Relaxed structures from a DFT study of a vacancy of As next to interstitial H in InGaAs2 (P-4m2)

They can include metastable forms and reference structures, such as a clean host or a free molecule. Learned potentials proposed many of the starting structures, and made any amorphous part.

A periodic cell (As127Ga64HIn64), relaxed in DD-r2SCAN (8% exact exchange):
256
Lattice="-16.5781 0 11.8196 16.5781 0 11.8196 0 16.5781 -11.8196" pbc="T T T"
As 0.001 14.506 -10.231
Ga -2.073 14.574 -8.878
As 2.079 16.572 -7.505
As -2.073 12.531 -7.446
In -4.179 12.421 -5.862
In 0.033 12.421 -5.862
In 4.142 12.427 -5.903
In -4.155 16.572 -5.91
In 0.01 16.572 -5.91
In 4.153 16.567 -5.911
As -0.043 6.26 -4.353
As 4.121 10.348 -4.32
As -4.13 10.352 -4.289
As -0.016 10.351 -4.289
As -8.293 14.499 -4.31
As -4.145 14.513 -4.302
As -0.001 14.513 -4.302
As 4.147 14.499 -4.31
As 8.287 14.506 -4.316
Ga 2.035 6.237 -2.985
Ga 10.361 14.512 -2.959
Ga -6.207 10.361 -2.948
Ga -2.073 10.418 -2.919
Ga 2.061 10.361 -2.948
Ga -10.366 14.5 -2.946
Ga -6.222 14.502 -2.945
Ga -2.073 14.509 -2.937
Ga 2.077 14.502 -2.945
Ga 6.22 14.5 -2.946
As -2.073 8.292 -1.604
As 2.065 8.289 -1.592
As -6.219 12.432 -1.582
As 2.074 12.432 -1.582
As 6.22 12.421 -1.589
As -2.073 12.463 -1.545
In -4.151 4.146 0.01
In 0.005 4.146 0.01
In 4.136 4.157 -0.007
In -8.285 8.287 0
In -4.133 8.288 -0.003
In -0.013 8.288 -0.003
In 4.139 8.286 0.001
In 8.292 8.284 0.006
In -12.438 12.416 0.016
In -8.295 12.429 0.009
In -4.157 12.433 0.023
In 0.012 12.433 0.023
In 4.149 12.429 0.009
In 8.292 12.416 0.016
In -4.15 16.565 -0.004
In 0.004 16.564 -0.004
As -4.15 2.07 1.599
As 0.004 2.07 1.599
As 4.145 2.078 1.588
As -8.311 6.221 1.603
As -4.152 6.221 1.602
As 0.007 6.221 1.602
As 4.165 6.221 1.603
As 8.331 6.23 1.62
As -12.479 10.344 1.62
As 8.333 10.344 1.62
As 12.426 10.338 1.569
As -8.313 10.354 1.604
As -4.153 10.352 1.605
As 0.008 10.352 1.605
As 4.167 10.354 1.604
As -12.433 14.502 1.592
As -8.292 14.508 1.596
As -4.15 14.506 1.607
As 0.005 14.506 1.607
As 4.146 14.508 1.596
As 8.288 14.502 1.592
As 12.431 14.506 1.589
Ga 14.505 10.806 2.696
Ga -2.073 2.09 2.951
Ga 2.079 2.07 2.955
Ga 6.219 2.078 2.952
Ga -6.233 6.22 2.956
Ga -2.073 6.22 2.954
Ga 2.087 6.22 2.956
Ga 6.249 6.226 2.961
Ga -14.542 10.331 3.017
Ga -10.393 10.348 2.965
Ga 6.247 10.348 2.965
Ga 10.396 10.331 3.017
Ga -6.233 10.357 2.958
Ga -2.073 10.355 2.957
Ga 2.088 10.357 2.958
Ga -14.503 14.503 2.954
Ga -10.362 14.505 2.957
Ga -6.223 14.514 2.962
Ga -2.073 14.492 2.96
Ga 2.077 14.513 2.962
Ga 6.216 14.505 2.957
Ga 10.357 14.503 2.954
As -2.073 0.031 4.325
As -6.228 4.143 4.313
As 2.082 4.143 4.313
As 6.23 4.148 4.315
As -2.073 4.152 4.317
As -10.483 8.288 4.339
As -6.264 8.288 4.324
As -2.073 8.287 4.321
As 2.118 8.288 4.324
As 6.337 8.288 4.34
As -14.513 12.434 4.321
As -10.371 12.43 4.315
As -6.226 12.435 4.314
As -2.073 12.424 4.318
As 2.08 12.435 4.314
As 6.225 12.43 4.315
As 10.368 12.434 4.321
As -2.073 16.554 4.319
As 10.354 16.572 4.315
As 10.691 8.283 4.386
In 8.288 0.008 5.914
In -8.302 4.144 5.906
In -4.154 4.14 5.901
In 0.008 4.139 5.901
In 4.156 4.144 5.906
In 8.308 4.15 5.905
In -12.639 8.285 5.888
In -8.366 8.288 5.9
In -4.167 8.287 5.897
In 0.021 8.287 5.897
In 4.221 8.288 5.9
In 8.493 8.285 5.888
In 13.02 8.345 5.889
In 15.99 8.345 5.889
In -8.297 12.433 5.909
In -4.151 12.438 5.903
In 0.005 12.438 5.903
In 4.151 12.433 5.909
In 8.291 12.427 5.917
In 8.279 16.567 5.909
As -12.438 2.081 7.507
As -8.303 2.066 7.493
As -4.153 2.068 7.495
As 0.007 2.068 7.495
As 4.157 2.066 7.493
As 8.293 2.081 7.507
As 12.437 2.084 7.506
As -12.462 6.225 7.494
As -8.306 6.22 7.497
As -4.155 6.215 7.491
As 0.009 6.215 7.491
As 4.161 6.22 7.498
As 8.317 6.225 7.495
As 12.476 6.26 7.467
As 8.312 10.348 7.499
As -8.302 10.358 7.5
As -4.153 10.361 7.492
As 0.007 10.361 7.492
As 4.156 10.358 7.5
As -4.147 14.51 7.499
As 0.002 14.51 7.499
As 4.145 14.506 7.504
Ga -6.233 2.061 8.847
Ga -2.073 2.061 8.845
Ga 2.087 2.061 8.847
Ga -2.073 6.2 8.835
Ga 10.398 6.237 8.835
Ga -2.073 10.362 8.837
Ga -14.512 2.084 8.866
Ga -10.366 2.079 8.868
Ga 6.22 2.078 8.868
Ga 10.366 2.084 8.866
Ga 14.505 2.077 8.871
Ga -10.38 6.225 8.856
Ga -6.227 6.217 8.853
Ga 2.081 6.217 8.853
Ga 6.234 6.225 8.856
Ga 14.505 6.184 8.871
Ga -10.374 10.351 8.858
Ga -6.223 10.352 8.854
Ga 2.077 10.352 8.854
Ga 6.229 10.351 8.858
Ga -2.073 14.514 8.853
Ga 2.072 14.512 8.861
As -10.363 0.001 10.225
As -6.224 -0.001 10.223
As -2.073 0.005 10.226
As 2.078 -0.001 10.223
As 6.217 0.001 10.226
As 10.359 0.005 10.223
As -6.24 4.133 10.196
As -2.073 4.129 10.194
As 2.094 4.133 10.196
As -14.518 4.164 10.215
As -10.362 4.156 10.228
As 6.217 4.156 10.228
As 10.373 4.164 10.215
As -10.362 8.288 10.23
As -6.217 8.288 10.224
As -2.073 8.283 10.184
As 2.071 8.288 10.224
As 6.216 8.288 10.23
As 10.368 8.289 10.228
As -6.23 12.428 10.216
As -2.073 12.432 10.206
As 2.084 12.428 10.216
As 6.213 12.421 10.231
As 14.505 4.133 10.251
In -16.577 0.006 11.814
In -12.434 0.001 11.82
In -8.292 0.004 11.822
In 4.146 0.003 11.822
In 8.288 0.001 11.82
In 12.431 0.006 11.814
In -4.161 4.095 11.765
In 0.015 4.095 11.764
In -8.284 4.161 11.829
In 4.138 4.161 11.829
In 8.296 4.157 11.813
In -4.121 8.235 11.79
In -0.025 8.235 11.79
In 4.14 8.284 11.826
In -4.15 12.451 11.788
In 0.004 12.451 11.788
As -4.145 6.15 13.347
As -0.001 6.15 13.347
As -8.288 2.079 13.412
As -4.146 2.056 13.403
As 0.001 2.056 13.403
As 4.142 2.079 13.412
As 8.288 2.078 13.408
As 4.101 6.23 13.439
As 0.006 10.339 13.388
Ga -2.073 6.083 14.676
Ga -2.073 2.028 14.765
Ga -6.213 2.081 14.772
Ga 2.067 2.081 14.772
Ga 6.214 2.078 14.771
Ga 10.354 2.07 14.775
Ga -6.148 6.24 14.788
Ga 2.003 6.24 14.788
Ga 6.184 6.226 14.781
H -2.073 7.371 15.551
As -10.358 0.002 16.131
As -6.22 0.01 16.138
As 2.074 0.01 16.139
As 6.212 0.002 16.131
As -2.073 4.079 16.107
As 6.202 4.148 16.135
As -6.196 4.152 16.132
As 2.051 4.152 16.132
As 1.741 8.283 16.206
In -4.146 0.012 17.731
In 0 0.012 17.731
In 4.144 0.008 17.734
In 4.124 4.15 17.724
In -4.123 4.16 17.729
In -0.022 4.16 17.729
As -0.005 2.084 19.325
As -2.073 -0.002 22.044
As 2.073 0.005 22.042

A periodic cell (As127Ga64HIn64, charge +2), relaxed in r2SCAN:
256
Lattice="-16.6122 0 11.8448 16.6122 0 11.8448 0 16.6122 -11.8448" pbc="T T T"
As -0.01 14.532 -10.248
Ga -2.069 14.528 -8.876
Ga 2.076 14.53 -8.881
As -2.081 16.606 -7.519
As 2.075 16.605 -7.517
In 0.001 8.313 -5.919
In -4.155 12.459 -5.91
In 0.003 12.459 -5.915
In 4.154 12.459 -5.914
In -8.317 16.608 -5.905
In -4.144 16.608 -5.905
In 0.001 16.606 -5.919
In 4.15 16.609 -5.912
As 8.291 14.537 -4.351
As 0 6.232 -4.325
As -4.148 10.387 -4.312
As 0.013 10.386 -4.316
As 4.175 10.389 -4.308
As -8.313 14.532 -4.312
As -4.148 14.532 -4.312
As 0.013 14.532 -4.316
As 4.175 14.529 -4.308
Ga 10.382 15.041 -3.263
Ga -2.072 6.232 -2.959
Ga 2.073 6.23 -2.959
Ga -6.23 10.389 -2.958
Ga -2.066 10.386 -2.955
Ga -6.23 14.529 -2.957
Ga -2.065 14.532 -2.955
Ga 2.091 10.385 -2.949
Ga 6.236 10.363 -2.928
Ga 2.091 14.533 -2.949
Ga 6.236 14.555 -2.928
As -2.071 8.307 -1.6
As 2.076 8.306 -1.597
As -6.23 12.459 -1.593
As -2.045 12.459 -1.591
As 2.15 12.459 -1.584
As 6.416 12.459 -1.585
As -6.23 16.6 -1.595
H 10.383 12.459 -0.561
In 0.012 0.004 0.01
In -4.144 4.157 0.001
In 0.005 4.151 0.004
In 4.147 4.155 0.004
In -4.148 8.302 -0.008
In -0.001 8.306 0.003
In 4.14 8.302 0.01
In 8.268 8.286 0.014
In -8.321 12.459 -0.01
In -4.139 12.459 -0.01
In 0.045 12.459 -0.001
In 4.26 12.459 -0.002
In 8.48 12.459 0.088
In 12.284 12.459 0.088
As -4.154 2.087 1.609
As 0.003 2.077 1.605
As 4.15 2.077 1.599
As -8.31 6.231 1.597
As -4.15 6.231 1.597
As 0.002 6.23 1.599
As 4.148 6.229 1.605
As 8.305 6.22 1.609
As -12.465 10.385 1.599
As -8.314 10.381 1.587
As -4.146 10.381 1.587
As 0.005 10.385 1.599
As 4.162 10.386 1.596
As 8.332 10.356 1.617
As 12.433 10.355 1.617
As -12.465 14.533 1.6
As -8.314 14.537 1.587
As -4.146 14.537 1.587
As 0.005 14.533 1.599
As 4.162 14.532 1.596
As 8.332 14.563 1.617
As 12.433 14.563 1.617
Ga -6.23 6.215 2.948
Ga -6.23 10.362 2.924
Ga -6.23 14.556 2.924
Ga -6.23 2.074 2.97
Ga -2.07 2.072 2.966
Ga 2.08 2.075 2.969
Ga 6.226 2.087 2.956
Ga -2.074 6.219 2.956
Ga 2.072 6.232 2.969
Ga 6.222 6.234 2.966
Ga 10.382 6.232 2.97
Ga -14.536 10.388 2.964
Ga -10.383 10.385 2.955
Ga -2.077 10.385 2.955
Ga 2.076 10.388 2.964
Ga 6.221 10.391 2.969
Ga 10.382 10.355 3.01
Ga 14.543 10.391 2.969
Ga -10.384 14.533 2.955
Ga -2.077 14.533 2.955
Ga 2.076 14.53 2.964
Ga 6.221 14.528 2.969
Ga 10.382 14.563 3.01
As -2.072 4.149 4.323
As -6.23 4.151 4.324
As 2.076 4.153 4.325
As 6.223 4.158 4.323
As -10.402 8.305 4.314
As -6.23 8.299 4.306
As -2.058 8.305 4.314
As 2.077 8.313 4.328
As 6.233 8.313 4.325
As -14.535 12.459 4.331
As -10.385 12.459 4.33
As -6.23 12.459 4.263
As -2.076 12.459 4.33
As 2.074 12.459 4.33
As 6.233 12.459 4.331
As 10.382 12.459 4.333
As 14.531 12.459 4.332
As 2.077 16.605 4.328
As 6.233 16.606 4.325
As 10.382 8.29 4.357
In 8.295 0.046 5.882
In -8.311 4.134 5.913
In -4.149 4.134 5.913
In 0.003 4.149 5.923
In 4.149 4.157 5.923
In 8.301 4.172 5.913
In 12.463 4.172 5.913
In -12.463 8.309 5.933
In -8.317 8.261 5.882
In -4.144 8.261 5.882
In 0.002 8.309 5.933
In 4.151 8.313 5.926
In 8.296 8.31 5.94
In 12.468 8.31 5.94
In -8.27 12.459 5.87
In -4.191 12.459 5.87
In -0.002 12.459 5.931
In 4.149 12.459 5.93
In 8.307 12.459 5.935
In 0.002 16.609 5.933
In 4.151 16.606 5.926
As -12.46 2.074 7.52
As -8.311 2.075 7.528
As -4.149 2.075 7.528
As 0 2.074 7.52
As 4.148 2.079 7.52
As 8.301 2.093 7.515
As 12.463 2.093 7.515
As -12.464 6.228 7.52
As -8.311 6.214 7.515
As -4.149 6.214 7.515
As 0.004 6.227 7.52
As 4.152 6.232 7.52
As 8.301 6.232 7.528
As 12.463 6.232 7.528
As -8.321 10.382 7.494
As -4.139 10.382 7.494
As -0.023 10.389 7.536
As 4.138 10.386 7.529
As 8.299 10.387 7.533
As -4.139 14.537 7.494
As -0.023 14.529 7.536
As 4.138 14.532 7.529
Ga -6.23 9.878 8.581
Ga -6.23 2.049 8.879
Ga -14.534 2.077 8.886
Ga -10.389 2.074 8.886
Ga -2.071 2.074 8.886
Ga 2.073 2.077 8.886
Ga 6.221 2.094 8.877
Ga 14.543 2.094 8.877
Ga 10.382 2.175 8.858
Ga -6.23 6.131 8.858
Ga -10.391 6.212 8.877
Ga -2.069 6.212 8.877
Ga 2.079 6.23 8.886
Ga 6.223 6.232 8.885
Ga 10.382 6.258 8.879
Ga -2.084 10.363 8.917
Ga 2.061 10.385 8.895
Ga 6.217 10.386 8.89
Ga 2.061 14.533 8.895
Ga 6.217 14.532 8.89
Ga -2.084 14.555 8.917
As -10.39 -0.001 10.245
As -2.071 -0.001 10.245
As 2.076 0 10.248
As 6.219 0.019 10.249
As -10.39 4.15 10.249
As -2.071 4.15 10.249
As -14.536 4.153 10.246
As 2.076 4.153 10.246
As 6.223 4.157 10.249
As 14.541 4.156 10.249
As -10.393 8.288 10.249
As -2.067 8.288 10.249
As 2.076 8.306 10.248
As 6.223 8.307 10.245
As 10.382 8.318 10.25
As 10.382 0.12 10.287
As -6.23 4.108 10.259
As 10.382 4.198 10.259
As -6.23 8.187 10.287
As -2.263 12.459 10.259
As 2.001 12.459 10.26
As 6.197 12.459 10.254
In -12.46 0 11.848
In -8.313 0.004 11.837
In -4.147 0.004 11.837
In -0.001 0 11.848
In -8.316 4.149 11.846
In -4.144 4.149 11.846
In 0.005 4.155 11.849
In 4.147 4.151 11.849
In 8.296 4.157 11.846
In 4.153 8.307 11.848
In 8.299 8.302 11.837
In -0.108 12.459 11.843
In 4.106 12.459 11.844
In 4.14 0.004 11.855
In 8.269 0.021 11.858
In 12.496 0.021 11.858
In -4.116 8.286 11.858
In 0.012 8.302 11.855
As -8.31 2.075 13.442
As -4.15 2.075 13.442
As 0.002 2.076 13.444
As 4.15 6.23 13.444
As -0.01 10.386 13.441
As 4.148 2.077 13.45
As 8.305 2.087 13.454
As -4.154 6.219 13.454
As 0.004 6.229 13.45
Ga -6.23 2.091 14.792
Ga -2.074 2.087 14.8
Ga 2.072 2.074 14.813
Ga 6.222 2.072 14.811
Ga -2.07 6.234 14.811
Ga 2.08 6.232 14.814
Ga 6.226 6.219 14.801
As -10.402 0.001 16.159
As -6.23 0.008 16.151
As -2.058 0.001 16.159
As 10.382 0.017 16.202
As 6.223 4.149 16.168
As -6.23 4.155 16.168
As -2.072 4.157 16.168
As 2.076 4.153 16.17
As -2.081 8.313 16.17
As 2.075 8.313 16.173
In -4.144 0.046 17.726
In 4.149 4.149 17.768
In 0.003 4.157 17.768
As 0.004 2.079 19.365
As -2.067 0.019 22.094
As 2.076 0 22.093

A periodic cell (As127Ga64HIn64), relaxed in r2SCAN:
256
Lattice="-16.6122 0 11.8448 16.6122 0 11.8448 0 16.6122 -11.8448" pbc="T T T"
As 0.001 14.536 -10.251
Ga -2.077 14.604 -8.897
As -2.077 12.559 -7.462
As 2.083 16.607 -7.522
In -4.187 12.447 -5.874
In 0.033 12.447 -5.874
In 4.15 12.452 -5.916
In -4.164 16.607 -5.923
In 0.01 16.607 -5.923
In 4.162 16.602 -5.923
As -0.044 6.275 -4.364
As -4.139 10.371 -4.299
As -0.016 10.371 -4.299
As 4.129 10.37 -4.329
As -8.31 14.529 -4.318
As -4.153 14.543 -4.31
As -0.001 14.543 -4.31
As 4.156 14.529 -4.318
As 8.304 14.536 -4.324
Ga 2.039 6.25 -2.993
Ga -6.22 10.383 -2.956
Ga 2.065 10.383 -2.956
Ga -10.387 14.53 -2.953
Ga -6.236 14.532 -2.951
Ga 2.081 14.532 -2.951
Ga 6.233 14.53 -2.953
Ga 10.382 14.542 -2.964
Ga -2.077 10.44 -2.927
Ga -2.077 14.539 -2.943
As -2.077 8.309 -1.61
As 2.068 8.306 -1.597
As 6.232 12.446 -1.593
As -6.232 12.458 -1.587
As -2.077 12.488 -1.551
As 2.078 12.458 -1.587
In -4.159 4.155 0.009
In 0.005 4.155 0.009
In 4.145 4.165 -0.007
In -8.301 8.303 0
In -4.141 8.305 -0.004
In -0.013 8.305 -0.004
In 4.147 8.303 0
In 8.309 8.301 0.006
In -12.464 12.442 0.016
In 8.309 12.442 0.016
In -8.311 12.455 0.008
In -4.166 12.458 0.023
In 0.011 12.458 0.023
In 4.157 12.455 0.008
In -4.159 16.599 -0.004
In 0.005 16.599 -0.004
As -4.158 2.075 1.603
As 0.004 2.075 1.603
As 4.153 2.082 1.592
As -8.328 6.234 1.607
As -4.161 6.234 1.606
As 0.007 6.234 1.606
As 4.174 6.234 1.607
As 8.348 6.243 1.624
As -12.504 10.365 1.624
As -8.329 10.376 1.608
As -4.162 10.373 1.609
As 0.007 10.373 1.609
As 4.175 10.376 1.608
As 8.35 10.365 1.624
As 12.453 10.36 1.575
As -12.459 14.532 1.597
As -8.309 14.537 1.6
As -4.159 14.535 1.611
As 0.004 14.535 1.611
As 4.154 14.537 1.6
As 8.305 14.532 1.597
As 12.457 14.536 1.593
Ga 14.535 10.824 2.709
Ga -2.077 2.095 2.957
Ga 2.083 2.074 2.961
Ga 6.231 2.083 2.958
Ga -6.245 6.233 2.962
Ga -2.077 6.233 2.96
Ga 2.091 6.233 2.962
Ga 6.261 6.239 2.968
Ga -14.571 10.352 3.023
Ga -10.414 10.37 2.971
Ga -6.246 10.378 2.964
Ga -2.077 10.376 2.963
Ga 2.092 10.378 2.964
Ga 6.26 10.37 2.971
Ga 10.417 10.352 3.023
Ga -14.532 14.533 2.96
Ga -10.383 14.535 2.963
Ga -6.235 14.543 2.968
Ga -2.077 14.521 2.966
Ga 2.081 14.543 2.968
Ga 6.228 14.535 2.963
Ga 10.378 14.533 2.961
As -2.077 0.031 4.333
As -6.241 4.152 4.321
As -2.077 4.16 4.325
As 2.086 4.152 4.321
As 6.243 4.156 4.323
As -10.504 8.305 4.347
As -6.276 8.305 4.332
As -2.077 8.304 4.329
As 2.122 8.305 4.332
As 6.349 8.305 4.347
As -2.077 12.449 4.326
As -14.543 12.46 4.329
As -10.392 12.456 4.323
As -6.239 12.46 4.322
As 2.084 12.46 4.322
As 6.238 12.456 4.323
As 10.389 12.46 4.329
As -2.077 16.586 4.327
As 10.375 16.607 4.323
As 10.711 8.3 4.394
In 8.305 0.007 5.927
In -4.162 4.148 5.914
In 0.008 4.148 5.914
In -8.319 4.153 5.919
In 4.164 4.153 5.919
In 8.325 4.158 5.917
In -12.663 8.303 5.901
In -8.383 8.305 5.913
In -4.175 8.304 5.91
In 0.021 8.304 5.91
In 4.229 8.305 5.913
In 8.509 8.303 5.901
In 13.046 8.364 5.894
In 16.024 8.364 5.893
In -8.314 12.458 5.922
In -4.16 12.463 5.916
In 0.005 12.463 5.916
In 4.159 12.458 5.922
In 8.308 12.452 5.929
In 8.296 16.602 5.922
As -12.464 2.085 7.524
As -8.32 2.07 7.51
As -4.161 2.073 7.512
As 0.007 2.073 7.512
As 4.166 2.07 7.51
As 8.309 2.085 7.524
As 12.463 2.088 7.523
As -12.487 6.237 7.511
As -8.323 6.232 7.515
As -4.163 6.228 7.508
As 0.009 6.228 7.508
As 4.168 6.232 7.515
As 8.333 6.237 7.511
As 12.502 6.275 7.481
As -8.318 10.379 7.517
As -4.161 10.382 7.509
As 0.007 10.382 7.509
As 4.164 10.379 7.517
As 8.328 10.37 7.516
As -4.156 14.54 7.516
As 0.002 14.54 7.516
As 4.154 14.536 7.521
Ga -14.542 2.088 8.884
Ga -10.387 2.083 8.887
Ga -6.245 2.066 8.867
Ga -2.077 2.066 8.864
Ga 2.091 2.066 8.867
Ga 6.233 2.083 8.887
Ga 10.388 2.088 8.884
Ga 14.535 2.081 8.889
Ga -10.4 6.237 8.876
Ga -6.239 6.23 8.873
Ga -2.077 6.213 8.855
Ga 2.085 6.23 8.873
Ga 6.246 6.237 8.875
Ga 14.535 6.198 8.887
Ga 10.419 6.25 8.852
Ga -10.395 10.372 8.877
Ga -6.235 10.373 8.874
Ga -2.077 10.383 8.857
Ga 2.08 10.373 8.874
Ga 6.241 10.372 8.877
Ga -2.077 14.544 8.872
Ga 2.075 14.542 8.88
As -10.385 0.001 10.246
As -6.236 -0.001 10.244
As -2.077 0.005 10.247
As 2.082 -0.001 10.244
As 6.23 0.001 10.246
As 10.38 0.005 10.244
As -6.252 4.142 10.217
As -2.077 4.138 10.216
As 2.098 4.142 10.217
As -14.549 4.173 10.235
As -10.384 4.165 10.249
As 6.229 4.165 10.249
As 10.394 4.173 10.235
As -6.23 8.305 10.246
As -2.077 8.3 10.205
As 2.075 8.305 10.246
As 10.389 8.306 10.248
As -6.243 12.453 10.238
As -2.077 12.457 10.227
As 2.088 12.453 10.238
As 14.535 4.142 10.27
As -10.384 8.305 10.251
As 6.23 8.305 10.251
As 6.226 12.446 10.252
In -16.611 0.006 11.839
In -12.46 0.001 11.845
In -8.309 0.004 11.847
In 4.155 0.004 11.847
In 8.305 0.001 11.845
In 12.456 0.006 11.839
In -4.169 4.104 11.791
In 0.015 4.104 11.791
In 8.313 4.165 11.837
In -4.129 8.253 11.817
In -0.025 8.253 11.817
In -4.157 12.476 11.815
In 0.003 12.476 11.815
In -8.301 4.17 11.854
In 4.146 4.17 11.854
In 4.149 8.301 11.851
As -8.305 2.083 13.441
As -4.155 2.06 13.432
As 0.001 2.06 13.432
As 4.15 2.083 13.441
As 8.305 2.082 13.437
As -4.152 6.163 13.379
As -0.002 6.163 13.379
As 0.005 10.36 13.42
As 4.11 6.243 13.469
Ga -2.077 6.094 14.712
Ga -2.077 2.03 14.797
Ga -6.225 2.085 14.803
Ga 2.071 2.085 14.803
Ga 6.227 2.083 14.803
Ga 10.375 2.074 14.806
Ga 6.197 6.239 14.812
Ga -6.162 6.252 14.819
Ga 2.007 6.252 14.819
H -2.077 7.378 15.597
As -2.077 4.084 16.141
As -10.38 0.002 16.165
As -6.233 0.009 16.172
As 2.079 0.009 16.172
As 6.225 0.002 16.165
As -6.209 4.16 16.166
As 2.055 4.16 16.166
As 6.215 4.156 16.168
As 1.747 8.3 16.239
In -4.155 0.012 17.768
In 0 0.012 17.768
In 4.153 0.007 17.772
In -4.132 4.168 17.767
In -0.023 4.169 17.767
In 4.132 4.158 17.762
As -0.005 2.088 19.368
As -2.077 -0.001 22.09
As 2.078 0.005 22.088
